Relaxed structures from a DFT study of the etch step (*N)3Si(NH2) + HF(g) → (*N)3SiF + NH3(g) (HF replacing NH2, with a neighbouring group of the surface as the proton's relay) on amorphous Si3N4 with 4.3 NH2 and 4.3 NH per nm²

They can include metastable forms, forms that only their symmetry keeps from distorting, and reference structures, such as a clean host or a free molecule. Many lattices were held, and may come from another functional. Learned potentials proposed many of the starting structures, and made any amorphous part.

A slab (1 F, 29 H, 46 N and 31 Si atoms), relaxed in r2SCAN+rVV10 with the first 39 atoms held:
107
Lattice="10.7284 0 0 0.5929 10.8538 0 0 0 25" pbc="T T F"
H 2.188 4.547 6
H 5.754 2.33 6.18
H 10.494 4.261 6.169
H 3.997 7.335 6.398
H 6.981 8.052 6.418
H 3.483 2.948 6.589
H 6.258 10.457 6.727
H 5.228 4.859 6.786
Si 1.007 4.577 6.898
H 1.956 8.568 7.009
H 10.335 1.802 7.179
N 3.734 6.919 7.282
Si 5.192 1.868 7.478
N 3.711 2.662 7.536
N 8.811 6.255 7.483
H 2.967 10.382 7.474
N 5.474 0.144 7.553
H 8.732 0.884 7.606
H 11.187 8.916 7.608
N 0.959 6.191 7.706
Si 7.428 7.49 7.714
N 8.138 0.096 7.828
Si 4.791 5.75 7.882
Si 2.231 7.385 7.867
N 10.335 8.554 8.019
N 1.193 3.546 8.275
Si 10.277 6.88 8.401
N 3.258 10.443 8.433
Si 10.619 2.415 8.501
N 6.178 6.616 8.522
Si 6.697 0.455 8.707
N 6.376 2.136 8.839
Si 2.889 3.427 8.774
Si 9.291 9.658 8.783
Si 8.696 4.95 8.914
N 7.897 8.588 8.904
N 9.094 3.269 8.985
N 3.942 4.813 9.137
N 2.371 7.853 9.543
Si 2.264 0.794 9.617
N 0.541 1.142 9.569
Si 3.485 9.26 9.628
Si 7.497 3.028 9.844
N 9.797 5.97 9.784
N 7.276 4.741 9.896
N 3.091 2.254 9.986
N 4.979 8.625 9.996
Si 6.638 8.918 10.038
Si 6.423 6.199 10.215
N 7.101 10.53 10.343
N 9.644 10.526 10.317
Si 3.921 5.092 10.825
N 3.427 10.557 10.809
Si 10.526 0.268 10.902
Si 1.963 7.061 11.102
N 7.032 7.591 11.099
N 5.011 6.282 11.248
N 2.295 5.338 11.277
Si 10.029 5.747 11.441
N 7.793 2.46 11.468
Si 8.422 10.342 11.511
Si 3.664 2.445 11.609
N 4.64 3.79 11.596
Si 4.702 7.943 11.611
N 0.962 9.677 11.606
N 10.509 4.112 11.788
N 11.109 7.047 11.763
N 3.035 7.986 12.141
N 4.743 1.265 12.236
N 10.49 1.353 12.288
Si 9.439 2.769 12.278
Si 4.384 10.702 12.262
Si 1.432 4.236 12.365
Si 10.635 8.573 12.422
N 8.959 8.862 12.371
N 2.212 2.691 12.532
H 5.094 4.005 12.482
N 8.732 6.033 12.518
Si 7.915 7.513 12.543
Si 6.449 1.777 12.566
N 5.262 9.273 12.585
Si 2.143 9.356 12.829
N 7.39 0.389 12.902
Si 1.305 1.386 13.214
H 8.518 5.303 13.189
N 2.943 10.814 13.312
H 5.765 9.114 13.454
H 7.873 10.675 13.732
N 6.18 2.861 13.852
N 9.069 3.24 13.912
N 0.861 8.808 13.874
N 1.335 4.794 14.004
N 7.027 7.637 14.032
H 1.081 5.767 14.128
H 6.929 3.416 14.238
H 6.378 6.888 14.245
H 9.825 3.785 14.32
H 5.362 2.767 14.442
H 8.765 2.515 14.552
H 2.145 4.572 14.578
H 0.971 8.127 14.613
H 7.61 7.795 14.846
N 1.095 1.738 14.917
H 0.423 2.458 15.155
H 2.5 2.375 15.303
H 0.903 0.904 15.464
F 3.346 2.859 15.496

A slab (1 F, 29 H, 46 N and 31 Si atoms), relaxed in r2SCAN+rVV10 with the first 39 atoms held:
107
Lattice="10.7284 0 0 0.5929 10.8538 0 0 0 25" pbc="T T F"
H 2.188 4.547 6
H 5.754 2.33 6.18
H 10.494 4.261 6.169
H 3.997 7.335 6.398
H 6.981 8.052 6.418
H 3.483 2.948 6.589
H 6.258 10.457 6.727
H 5.228 4.859 6.786
Si 1.007 4.577 6.898
H 1.956 8.568 7.009
H 10.335 1.802 7.179
N 3.734 6.919 7.282
Si 5.192 1.868 7.478
N 3.711 2.662 7.536
N 8.811 6.255 7.483
H 2.967 10.382 7.474
N 5.474 0.144 7.553
H 8.732 0.884 7.606
H 11.187 8.916 7.608
N 0.959 6.191 7.706
Si 7.428 7.49 7.714
N 8.138 0.096 7.828
Si 4.791 5.75 7.882
Si 2.231 7.385 7.867
N 10.335 8.554 8.019
N 1.193 3.546 8.275
Si 10.277 6.88 8.401
N 3.258 10.443 8.433
Si 10.619 2.415 8.501
N 6.178 6.616 8.522
Si 6.697 0.455 8.707
N 6.376 2.136 8.839
Si 2.889 3.427 8.774
Si 9.291 9.658 8.783
Si 8.696 4.95 8.914
N 7.897 8.588 8.904
N 9.094 3.269 8.985
N 3.942 4.813 9.137
N 2.371 7.853 9.543
Si 2.284 0.804 9.617
N 0.558 1.145 9.553
Si 3.481 9.261 9.631
Si 7.489 3.036 9.846
N 9.806 5.96 9.784
N 7.28 4.751 9.907
N 3.095 2.276 10.015
N 4.981 8.655 9.99
Si 6.634 8.924 10.035
Si 6.407 6.207 10.22
N 7.111 10.535 10.335
N 9.652 10.536 10.293
Si 3.919 5.084 10.82
N 3.419 10.563 10.816
Si 10.535 0.26 10.861
Si 1.975 7.058 11.104
N 6.977 7.61 11.137
N 4.965 6.308 11.172
N 2.295 5.33 11.281
N 7.785 2.482 11.481
Si 10.015 5.76 11.453
Si 8.436 10.326 11.486
Si 3.707 2.475 11.638
Si 4.732 7.947 11.611
N 0.974 9.687 11.59
N 4.667 3.826 11.651
N 10.505 4.115 11.816
N 0.389 7.047 11.761
N 3.044 7.995 12.134
N 4.756 1.263 12.233
N 10.492 1.356 12.234
Si 9.43 2.768 12.265
N 8.988 8.858 12.312
Si 4.392 10.708 12.258
Si 1.427 4.258 12.376
Si 10.652 8.576 12.399
H 5.176 4.213 12.462
Si 6.472 1.751 12.591
N 2.24 2.716 12.581
N 8.757 6.061 12.557
Si 7.923 7.543 12.563
N 5.237 9.282 12.611
H 8.067 5.352 12.848
Si 2.155 9.362 12.814
N 7.4 0.35 12.872
Si 1.295 1.389 13.112
N 2.926 10.85 13.316
H 5.818 9.106 13.432
F 6.36 5.177 13.492
H 7.972 10.675 13.732
H 6.406 3.703 13.941
N 0.865 8.827 13.863
N 6.35 2.658 14.033
N 9.168 3.045 13.979
N 1.342 4.838 14.015
H 0.736 5.644 14.133
N 7.072 7.754 14.051
H 9.209 4.039 14.194
H 8.266 2.703 14.338
H 6.602 6.867 14.273
H 2.247 5.073 14.412
H 10.429 2.338 14.612
H 5.513 2.429 14.556
H 0.991 8.109 14.566
N 0.673 1.807 14.783
H 7.685 8.009 14.817
H 0.526 0.963 15.334
H 1.296 2.444 15.276

A slab (1 F, 29 H, 46 N and 31 Si atoms), relaxed in r2SCAN+rVV10 with the first 39 atoms held:
107
Lattice="10.7284 0 0 0.5929 10.8538 0 0 0 25" pbc="T T F"
H 2.188 4.547 6
H 5.754 2.33 6.18
H 10.494 4.261 6.169
H 3.997 7.335 6.398
H 6.981 8.052 6.418
H 3.483 2.948 6.589
H 6.258 10.457 6.727
H 5.228 4.859 6.786
Si 1.007 4.577 6.898
H 1.956 8.568 7.009
H 10.335 1.802 7.179
N 3.734 6.919 7.282
Si 5.192 1.868 7.478
N 3.711 2.662 7.536
N 8.811 6.255 7.483
H 2.967 10.382 7.474
N 5.474 0.144 7.553
H 8.732 0.884 7.606
H 11.187 8.916 7.608
N 0.959 6.191 7.706
Si 7.428 7.49 7.714
N 8.138 0.096 7.828
Si 4.791 5.75 7.882
Si 2.231 7.385 7.867
N 10.335 8.554 8.019
N 1.193 3.546 8.275
Si 10.277 6.88 8.401
N 3.258 10.443 8.433
Si 10.619 2.415 8.501
N 6.178 6.616 8.522
Si 6.697 0.455 8.707
N 6.376 2.136 8.839
Si 2.889 3.427 8.774
Si 9.291 9.658 8.783
Si 8.696 4.95 8.914
N 7.897 8.588 8.904
N 9.094 3.269 8.985
N 3.942 4.813 9.137
N 2.371 7.853 9.543
N 0.54 1.124 9.542
Si 2.265 0.794 9.611
Si 3.482 9.256 9.627
Si 7.499 3.033 9.838
N 9.816 5.946 9.782
N 7.279 4.746 9.902
N 3.068 2.26 10.003
N 4.979 8.627 9.996
Si 6.637 8.918 10.034
Si 6.418 6.2 10.21
N 7.099 10.531 10.344
N 9.638 10.518 10.311
Si 3.906 5.101 10.825
N 3.425 10.559 10.809
Si 10.527 0.252 10.865
Si 1.964 7.063 11.101
N 7.027 7.592 11.099
N 5.017 6.278 11.249
N 2.288 5.362 11.292
Si 10.099 5.696 11.445
N 7.8 2.478 11.464
Si 8.422 10.34 11.509
Si 3.656 2.457 11.621
N 4.669 3.782 11.564
Si 4.706 7.94 11.611
N 0.969 9.682 11.595
N 11.104 7.067 11.734
N 10.558 4.1 11.865
N 3.04 8.002 12.132
N 4.748 1.267 12.231
N 10.503 1.333 12.237
Si 9.503 2.789 12.251
Si 4.391 10.705 12.253
Si 10.643 8.573 12.403
N 8.965 8.868 12.374
Si 6.456 1.787 12.525
H 4.931 4.092 12.493
Si 7.933 7.517 12.525
N 2.256 2.702 12.635
N 8.801 6.054 12.551
N 5.259 9.275 12.592
Si 1.712 4.405 12.725
H 8.246 5.256 12.837
Si 2.147 9.356 12.816
N 7.385 0.398 12.893
Si 1.305 1.382 13.102
N 2.936 10.832 13.312
H 5.813 9.145 13.433
F 3.157 4.814 13.604
H 7.846 10.681 13.717
N 6.224 2.799 13.91
N 0.868 8.805 13.869
N 9.141 2.919 13.984
H 6.708 3.679 14
H 10.656 5.296 14.05
N 7.005 7.613 13.999
H 6.209 6.99 14.093
H 5.274 2.884 14.248
N 0.85 4.898 14.158
H 8.337 2.405 14.333
H 9.125 3.862 14.355
H 1.009 8.04 14.517
H 10.467 2.243 14.651
N 0.693 1.727 14.801
H 1.412 5.446 14.795
H 7.569 7.535 14.837
H 0.55 0.853 15.304
H 1.321 2.336 15.32

A slab (1 F, 29 H, 46 N and 31 Si atoms), relaxed in r2SCAN+rVV10 with the first 39 atoms held:
107
Lattice="10.7284 0 0 0.5929 10.8538 0 0 0 25" pbc="T T F"
H 2.188 4.547 6
H 5.754 2.33 6.18
H 10.494 4.261 6.169
H 3.997 7.335 6.398
H 6.981 8.052 6.418
H 3.483 2.948 6.589
H 6.258 10.457 6.727
H 5.228 4.859 6.786
Si 1.007 4.577 6.898
H 1.956 8.568 7.009
H 10.335 1.802 7.179
N 3.734 6.919 7.282
Si 5.192 1.868 7.478
N 3.711 2.662 7.536
N 8.811 6.255 7.483
H 2.967 10.382 7.474
N 5.474 0.144 7.553
H 8.732 0.884 7.606
H 11.187 8.916 7.608
N 0.959 6.191 7.706
Si 7.428 7.49 7.714
N 8.138 0.096 7.828
Si 4.791 5.75 7.882
Si 2.231 7.385 7.867
N 10.335 8.554 8.019
N 1.193 3.546 8.275
Si 10.277 6.88 8.401
N 3.258 10.443 8.433
Si 10.619 2.415 8.501
N 6.178 6.616 8.522
Si 6.697 0.455 8.707
N 6.376 2.136 8.839
Si 2.889 3.427 8.774
Si 9.291 9.658 8.783
Si 8.696 4.95 8.914
N 7.897 8.588 8.904
N 9.094 3.269 8.985
N 3.942 4.813 9.137
N 2.371 7.853 9.543
Si 2.258 0.794 9.617
N 0.535 1.132 9.561
Si 3.484 9.26 9.627
Si 7.498 3.029 9.837
N 9.817 5.951 9.785
N 7.281 4.745 9.907
N 3.07 2.259 9.998
N 4.979 8.622 9.996
Si 6.638 8.913 10.039
Si 6.412 6.197 10.208
N 7.103 10.526 10.344
N 9.645 10.514 10.319
Si 3.894 5.105 10.82
N 3.422 10.555 10.808
Si 10.526 0.265 10.9
Si 1.956 7.068 11.099
N 7.041 7.577 11.092
N 2.249 5.352 11.22
N 5.009 6.279 11.25
Si 10.089 5.714 11.442
N 7.797 2.472 11.456
Si 8.424 10.338 11.512
Si 3.64 2.446 11.623
N 4.626 3.792 11.586
Si 4.691 7.941 11.611
N 0.967 9.68 11.615
N 11.11 7.051 11.791
N 10.588 4.116 11.873
N 3.032 7.993 12.139
N 4.745 1.265 12.219
N 10.489 1.34 12.278
Si 9.494 2.777 12.281
Si 4.385 10.703 12.255
Si 10.645 8.58 12.435
N 8.965 8.858 12.386
Si 6.452 1.781 12.532
H 4.937 4.085 12.505
Si 7.929 7.51 12.526
N 2.229 2.679 12.614
Si 1.629 4.333 12.578
N 8.792 6.029 12.559
N 5.269 9.272 12.577
H 8.171 5.24 12.717
Si 2.152 9.364 12.839
N 7.385 0.393 12.894
Si 1.279 1.381 13.242
N 2.958 10.821 13.322
H 5.774 9.13 13.446
F 2.943 4.922 13.549
H 7.844 10.679 13.72
N 6.164 2.768 13.915
N 0.872 8.809 13.885
N 9.076 3.016 13.95
N 6.996 7.595 13.996
H 10.574 5.214 14.131
H 6.219 6.95 14.093
H 5.214 2.845 14.248
H 6.723 3.564 14.168
H 8.817 3.945 14.252
N 0.728 4.723 14.262
H 8.442 2.339 14.358
H 1.001 8.101 14.595
H 0.545 3.791 14.685
H 7.555 7.551 14.84
N 0.831 1.767 14.874
H 1.356 5.243 14.866
H 10.598 1.567 15.114
H 1.448 1.334 15.55

A slab (1 F, 29 H, 46 N and 31 Si atoms), relaxed in r2SCAN+rVV10 with the first 39 atoms held:
107
Lattice="10.7284 0 0 0.5929 10.8538 0 0 0 25" pbc="T T F"
H 2.188 4.547 6
H 5.754 2.33 6.18
H 10.494 4.261 6.169
H 3.997 7.335 6.398
H 6.981 8.052 6.418
H 3.483 2.948 6.589
H 6.258 10.457 6.727
H 5.228 4.859 6.786
Si 1.007 4.577 6.898
H 1.956 8.568 7.009
H 10.335 1.802 7.179
N 3.734 6.919 7.282
Si 5.192 1.868 7.478
N 3.711 2.662 7.536
N 8.811 6.255 7.483
H 2.967 10.382 7.474
N 5.474 0.144 7.553
H 8.732 0.884 7.606
H 11.187 8.916 7.608
N 0.959 6.191 7.706
Si 7.428 7.49 7.714
N 8.138 0.096 7.828
Si 4.791 5.75 7.882
Si 2.231 7.385 7.867
N 10.335 8.554 8.019
N 1.193 3.546 8.275
Si 10.277 6.88 8.401
N 3.258 10.443 8.433
Si 10.619 2.415 8.501
N 6.178 6.616 8.522
Si 6.697 0.455 8.707
N 6.376 2.136 8.839
Si 2.889 3.427 8.774
Si 9.291 9.658 8.783
Si 8.696 4.95 8.914
N 7.897 8.588 8.904
N 9.094 3.269 8.985
N 3.942 4.813 9.137
N 2.371 7.853 9.543
Si 2.259 0.793 9.616
N 0.539 1.138 9.558
Si 3.485 9.261 9.629
Si 7.495 3.029 9.84
N 9.802 5.958 9.785
N 7.275 4.742 9.893
N 3.073 2.261 9.997
N 4.98 8.626 9.994
Si 6.638 8.921 10.039
Si 6.426 6.202 10.216
N 7.101 10.533 10.344
N 9.644 10.523 10.315
Si 3.924 5.096 10.822
N 3.424 10.558 10.808
Si 10.521 0.28 10.9
Si 1.959 7.073 11.102
N 7.035 7.595 11.1
N 5.013 6.284 11.248
N 2.296 5.343 11.272
N 7.781 2.461 11.462
Si 10.027 5.764 11.451
Si 8.424 10.345 11.512
Si 3.644 2.447 11.623
N 4.624 3.791 11.601
Si 4.7 7.946 11.61
N 0.96 9.701 11.627
N 11.101 7.069 11.734
N 10.507 4.132 11.846
N 3.034 7.993 12.137
N 4.732 1.269 12.24
N 10.48 1.376 12.257
Si 9.426 2.772 12.296
Si 1.441 4.234 12.323
Si 4.374 10.704 12.263
Si 10.64 8.58 12.426
N 8.96 8.871 12.379
Si 6.44 1.778 12.545
H 5.091 4.008 12.479
N 8.721 6.039 12.517
Si 7.915 7.524 12.547
N 2.2 2.7 12.572
N 5.262 9.277 12.583
Si 2.141 9.36 12.845
N 7.379 0.395 12.901
H 8.555 5.333 13.226
Si 1.262 1.381 13.257
N 2.947 10.826 13.321
H 5.764 9.118 13.452
H 7.855 10.675 13.725
N 6.166 2.875 13.83
F 1.456 4.948 13.778
N 9.001 3.167 13.921
N 0.874 8.763 13.879
N 7.029 7.649 14.038
H 6.917 3.428 14.216
H 6.383 6.895 14.248
H 5.368 2.75 14.434
H 8.583 2.424 14.468
H 9.624 3.712 14.518
H 1.021 7.985 14.51
H 7.622 7.794 14.847
N 0.847 1.634 14.896
H 10.64 1.931 15.124
H 1.163 0.902 15.516
H 0.565 4.893 15.581
N 10.595 4.52 16.219
H 0.341 3.799 16.751
H 10.346 5.258 16.868

A slab (1 F, 29 H, 46 N and 31 Si atoms), relaxed in r2SCAN+rVV10 with the first 39 atoms held:
107
Lattice="10.7284 0 0 0.5929 10.8538 0 0 0 25" pbc="T T F"
H 2.188 4.547 6
H 5.754 2.33 6.18
H 10.494 4.261 6.169
H 3.997 7.335 6.398
H 6.981 8.052 6.418
H 3.483 2.948 6.589
H 6.258 10.457 6.727
H 5.228 4.859 6.786
Si 1.007 4.577 6.898
H 1.956 8.568 7.009
H 10.335 1.802 7.179
N 3.734 6.919 7.282
Si 5.192 1.868 7.478
N 3.711 2.662 7.536
N 8.811 6.255 7.483
H 2.967 10.382 7.474
N 5.474 0.144 7.553
H 8.732 0.884 7.606
H 11.187 8.916 7.608
N 0.959 6.191 7.706
Si 7.428 7.49 7.714
N 8.138 0.096 7.828
Si 4.791 5.75 7.882
Si 2.231 7.385 7.867
N 10.335 8.554 8.019
N 1.193 3.546 8.275
Si 10.277 6.88 8.401
N 3.258 10.443 8.433
Si 10.619 2.415 8.501
N 6.178 6.616 8.522
Si 6.697 0.455 8.707
N 6.376 2.136 8.839
Si 2.889 3.427 8.774
Si 9.291 9.658 8.783
Si 8.696 4.95 8.914
N 7.897 8.588 8.904
N 9.094 3.269 8.985
N 3.942 4.813 9.137
N 2.371 7.853 9.543
Si 2.26 0.793 9.621
N 0.54 1.137 9.557
Si 3.484 9.261 9.62
Si 7.496 3.028 9.843
N 9.794 5.968 9.784
N 7.277 4.744 9.898
N 3.07 2.262 10.005
N 4.981 8.632 9.971
Si 6.637 8.931 10.027
Si 6.416 6.197 10.214
N 7.101 10.537 10.339
N 9.644 10.528 10.312
Si 3.915 5.086 10.823
N 3.424 10.546 10.808
Si 10.527 0.274 10.896
Si 1.965 7.057 11.096
N 6.974 7.615 11.128
N 5.001 6.279 11.228
N 2.298 5.338 11.286
Si 10.028 5.752 11.445
N 7.785 2.454 11.46
Si 8.425 10.342 11.507
Si 3.648 2.457 11.632
N 4.642 3.79 11.595
Si 4.764 7.95 11.585
N 0.97 9.676 11.587
N 11.109 7.057 11.736
N 10.507 4.119 11.817
N 4.732 1.271 12.244
N 3.053 7.968 12.167
N 10.494 1.357 12.267
Si 9.43 2.767 12.288
N 8.962 8.857 12.347
Si 4.37 10.711 12.266
Si 1.422 4.264 12.408
Si 10.64 8.574 12.403
Si 6.444 1.773 12.549
H 5.093 4.023 12.477
N 8.736 6.052 12.526
N 2.229 2.727 12.604
Si 7.904 7.524 12.557
N 5.248 9.285 12.589
Si 2.137 9.387 12.825
N 7.373 0.379 12.895
H 8.518 5.309 13.185
Si 1.275 1.421 13.257
N 2.933 10.84 13.306
H 5.821 9.159 13.419
H 3.44 7.122 13.479
H 7.868 10.671 13.73
N 6.195 2.869 13.833
N 9.009 3.211 13.912
N 0.864 8.808 13.856
N 1.306 4.917 14.001
N 7.007 7.665 14.028
H 0.654 5.686 14.098
H 6.939 3.447 14.197
H 6.182 7.088 14.175
F 3.824 6.66 14.27
H 8.618 2.432 14.435
H 5.395 2.771 14.437
H 9.873 3.447 14.401
H 2.187 5.202 14.421
H 0.987 8.129 14.595
N 0.785 1.823 14.849
H 7.569 7.651 14.871
H 0.433 1.058 15.41
H 1.437 2.38 15.384

A slab (1 F, 29 H, 46 N and 31 Si atoms), relaxed in r2SCAN+rVV10 with the first 39 atoms held:
107
Lattice="10.7284 0 0 0.5929 10.8538 0 0 0 25" pbc="T T F"
H 2.188 4.547 6
H 5.754 2.33 6.18
H 10.494 4.261 6.169
H 3.997 7.335 6.398
H 6.981 8.052 6.418
H 3.483 2.948 6.589
H 6.258 10.457 6.727
H 5.228 4.859 6.786
Si 1.007 4.577 6.898
H 1.956 8.568 7.009
H 10.335 1.802 7.179
N 3.734 6.919 7.282
Si 5.192 1.868 7.478
N 3.711 2.662 7.536
N 8.811 6.255 7.483
H 2.967 10.382 7.474
N 5.474 0.144 7.553
H 8.732 0.884 7.606
H 11.187 8.916 7.608
N 0.959 6.191 7.706
Si 7.428 7.49 7.714
N 8.138 0.096 7.828
Si 4.791 5.75 7.882
Si 2.231 7.385 7.867
N 10.335 8.554 8.019
N 1.193 3.546 8.275
Si 10.277 6.88 8.401
N 3.258 10.443 8.433
Si 10.619 2.415 8.501
N 6.178 6.616 8.522
Si 6.697 0.455 8.707
N 6.376 2.136 8.839
Si 2.889 3.427 8.774
Si 9.291 9.658 8.783
Si 8.696 4.95 8.914
N 7.897 8.588 8.904
N 9.094 3.269 8.985
N 3.942 4.813 9.137
N 2.371 7.853 9.543
Si 2.263 0.795 9.615
N 0.541 1.139 9.56
Si 3.486 9.261 9.628
Si 7.497 3.026 9.84
N 9.803 5.963 9.788
N 7.283 4.744 9.914
N 3.079 2.26 9.994
N 4.982 8.623 9.997
Si 6.64 8.914 10.041
Si 6.413 6.198 10.21
N 7.102 10.528 10.343
N 9.645 10.523 10.314
Si 3.909 5.1 10.825
N 3.433 10.559 10.803
Si 10.528 0.266 10.895
Si 1.959 7.074 11.108
N 7.048 7.573 11.089
N 5.008 6.287 11.248
N 2.282 5.349 11.265
Si 10.061 5.746 11.444
N 7.791 2.454 11.456
Si 8.425 10.346 11.509
Si 3.653 2.448 11.618
N 4.625 3.798 11.599
Si 4.687 7.947 11.613
N 0.974 9.681 11.6
N 10.526 4.112 11.817
N 11.105 7.062 11.773
N 3.031 7.998 12.145
N 4.746 1.27 12.231
N 10.484 1.35 12.268
Si 9.444 2.765 12.276
Si 4.384 10.706 12.255
Si 1.468 4.259 12.405
Si 10.642 8.594 12.432
N 8.961 8.866 12.369
Si 6.449 1.775 12.546
H 5.067 4.022 12.487
Si 7.905 7.537 12.539
N 2.222 2.688 12.573
N 8.796 6.06 12.599
N 5.275 9.276 12.576
Si 2.145 9.372 12.847
N 7.387 0.39 12.901
H 8.271 5.24 12.903
Si 1.274 1.392 13.231
N 2.957 10.831 13.311
H 5.754 9.128 13.46
H 7.858 10.666 13.723
N 6.185 2.876 13.828
N 8.996 3.205 13.893
N 0.857 8.841 13.875
N 1.6 4.939 13.972
H 9.504 6.25 14.038
N 7.005 7.626 14.019
H 6.24 6.968 14.129
H 6.939 3.416 14.226
H 1.157 5.828 14.164
H 8.641 2.433 14.448
H 5.38 2.764 14.425
H 9.785 3.602 14.397
H 0.899 8.188 14.644
H 1.419 4.295 14.733
N 0.788 1.801 14.836
H 7.607 7.54 14.833
F 9.844 6.496 14.931
H 10.703 1.289 15.158
H 1.527 1.658 15.515

A slab (1 F, 26 H, 45 N and 31 Si atoms), relaxed in r2SCAN+rVV10 with the first 39 atoms held:
103
Lattice="10.7284 0 0 0.5929 10.8538 0 0 0 25" pbc="T T F"
H 2.188 4.547 6
H 5.754 2.33 6.18
H 10.494 4.261 6.169
H 3.997 7.335 6.398
H 6.981 8.052 6.418
H 3.483 2.948 6.589
H 6.258 10.457 6.727
H 5.228 4.859 6.786
Si 1.007 4.577 6.898
H 1.956 8.568 7.009
H 10.335 1.802 7.179
N 3.734 6.919 7.282
Si 5.192 1.868 7.478
N 3.711 2.662 7.536
N 8.811 6.255 7.483
H 2.967 10.382 7.474
N 5.474 0.144 7.553
H 8.732 0.884 7.606
H 11.187 8.916 7.608
N 0.959 6.191 7.706
Si 7.428 7.49 7.714
N 8.138 0.096 7.828
Si 4.791 5.75 7.882
Si 2.231 7.385 7.867
N 10.335 8.554 8.019
N 1.193 3.546 8.275
Si 10.277 6.88 8.401
N 3.258 10.443 8.433
Si 10.619 2.415 8.501
N 6.178 6.616 8.522
Si 6.697 0.455 8.707
N 6.376 2.136 8.839
Si 2.889 3.427 8.774
Si 9.291 9.658 8.783
Si 8.696 4.95 8.914
N 7.897 8.588 8.904
N 9.094 3.269 8.985
N 3.942 4.813 9.137
N 2.371 7.853 9.543
Si 2.26 0.793 9.617
N 0.539 1.139 9.562
Si 3.487 9.26 9.629
Si 7.495 3.03 9.838
N 9.802 5.958 9.784
N 7.273 4.742 9.891
N 3.072 2.262 9.999
N 4.981 8.625 9.996
Si 6.639 8.918 10.04
Si 6.427 6.202 10.217
N 7.102 10.532 10.344
N 9.644 10.523 10.315
Si 3.929 5.096 10.823
N 3.429 10.559 10.806
Si 10.524 0.271 10.899
Si 1.963 7.073 11.105
N 7.039 7.592 11.099
N 5.015 6.286 11.25
N 2.306 5.345 11.286
Si 10.031 5.755 11.447
N 7.786 2.46 11.458
Si 8.425 10.337 11.511
Si 3.66 2.451 11.618
N 4.646 3.789 11.588
Si 4.699 7.948 11.613
N 0.963 9.69 11.616
N 11.104 7.062 11.737
N 10.519 4.118 11.825
N 3.035 7.997 12.139
N 4.738 1.269 12.243
N 10.486 1.362 12.268
Si 9.426 2.77 12.284
Si 1.443 4.243 12.339
Si 4.373 10.705 12.264
Si 10.641 8.574 12.422
N 8.962 8.865 12.375
Si 6.448 1.774 12.542
H 5.106 4.009 12.468
N 8.72 6.022 12.507
Si 7.921 7.512 12.545
N 2.23 2.716 12.584
N 5.262 9.279 12.586
Si 2.139 9.366 12.843
N 7.385 0.39 12.898
Si 1.272 1.411 13.233
H 8.607 5.335 13.247
N 2.937 10.836 13.311
H 5.763 9.116 13.454
H 7.859 10.673 13.723
N 6.191 2.88 13.823
F 1.414 4.934 13.795
N 9.006 3.206 13.915
N 0.867 8.78 13.876
N 7.039 7.641 14.036
H 6.938 3.453 14.189
H 6.412 6.875 14.261
H 8.58 2.435 14.421
H 5.407 2.753 14.444
H 9.871 3.41 14.417
H 1.004 8.023 14.533
N 0.784 1.871 14.818
H 7.629 7.814 14.842
H 0.161 1.213 15.272
H 1.557 2.067 15.444

A slab (1 F, 26 H, 45 N and 31 Si atoms), relaxed in r2SCAN+rVV10 with the first 39 atoms held:
103
Lattice="10.7284 0 0 0.5929 10.8538 0 0 0 25" pbc="T T F"
H 2.188 4.547 6
H 5.754 2.33 6.18
H 10.494 4.261 6.169
H 3.997 7.335 6.398
H 6.981 8.052 6.418
H 3.483 2.948 6.589
H 6.258 10.457 6.727
H 5.228 4.859 6.786
Si 1.007 4.577 6.898
H 1.956 8.568 7.009
H 10.335 1.802 7.179
N 3.734 6.919 7.282
Si 5.192 1.868 7.478
N 3.711 2.662 7.536
N 8.811 6.255 7.483
H 2.967 10.382 7.474
N 5.474 0.144 7.553
H 8.732 0.884 7.606
H 11.187 8.916 7.608
N 0.959 6.191 7.706
Si 7.428 7.49 7.714
N 8.138 0.096 7.828
Si 4.791 5.75 7.882
Si 2.231 7.385 7.867
N 10.335 8.554 8.019
N 1.193 3.546 8.275
Si 10.277 6.88 8.401
N 3.258 10.443 8.433
Si 10.619 2.415 8.501
N 6.178 6.616 8.522
Si 6.697 0.455 8.707
N 6.376 2.136 8.839
Si 2.889 3.427 8.774
Si 9.291 9.658 8.783
Si 8.696 4.95 8.914
N 7.897 8.588 8.904
N 9.094 3.269 8.985
N 3.942 4.813 9.137
N 2.371 7.853 9.543
Si 2.261 0.793 9.617
N 0.54 1.139 9.561
Si 3.487 9.26 9.629
Si 7.495 3.03 9.837
N 9.801 5.959 9.784
N 7.273 4.741 9.891
N 3.072 2.263 10
N 4.981 8.625 9.996
Si 6.64 8.918 10.04
Si 6.427 6.202 10.217
N 7.102 10.532 10.344
N 9.644 10.523 10.314
Si 3.929 5.096 10.823
N 3.43 10.559 10.805
Si 10.524 0.271 10.897
Si 1.963 7.074 11.106
N 7.04 7.592 11.1
N 5.015 6.286 11.249
N 2.305 5.346 11.287
Si 10.031 5.756 11.447
N 7.786 2.46 11.457
Si 8.425 10.338 11.511
Si 3.658 2.451 11.62
N 4.644 3.789 11.589
Si 4.7 7.948 11.614
N 0.964 9.691 11.614
N 11.104 7.062 11.737
N 10.518 4.119 11.823
N 3.035 7.997 12.14
N 4.737 1.27 12.245
N 10.484 1.362 12.266
Si 9.425 2.771 12.282
Si 1.442 4.244 12.339
Si 4.374 10.705 12.264
Si 10.642 8.576 12.421
N 8.962 8.866 12.374
Si 6.448 1.775 12.542
H 5.107 4.008 12.468
N 8.718 6.022 12.508
Si 7.922 7.513 12.545
N 2.228 2.716 12.585
N 5.263 9.279 12.585
Si 2.14 9.367 12.842
N 7.383 0.39 12.898
Si 1.27 1.409 13.233
H 8.611 5.338 13.251
N 2.939 10.837 13.31
H 5.767 9.117 13.453
H 7.855 10.673 13.723
N 6.195 2.882 13.821
F 1.406 4.935 13.794
N 9.009 3.208 13.913
N 0.868 8.782 13.876
N 7.043 7.647 14.038
H 6.941 3.46 14.181
H 6.419 6.882 14.272
H 8.578 2.439 14.419
H 5.415 2.758 14.447
H 9.872 3.41 14.416
H 1.005 8.024 14.533
N 0.772 1.856 14.819
H 7.634 7.831 14.84
H 0.123 1.202 15.244
H 1.54 2.007 15.462
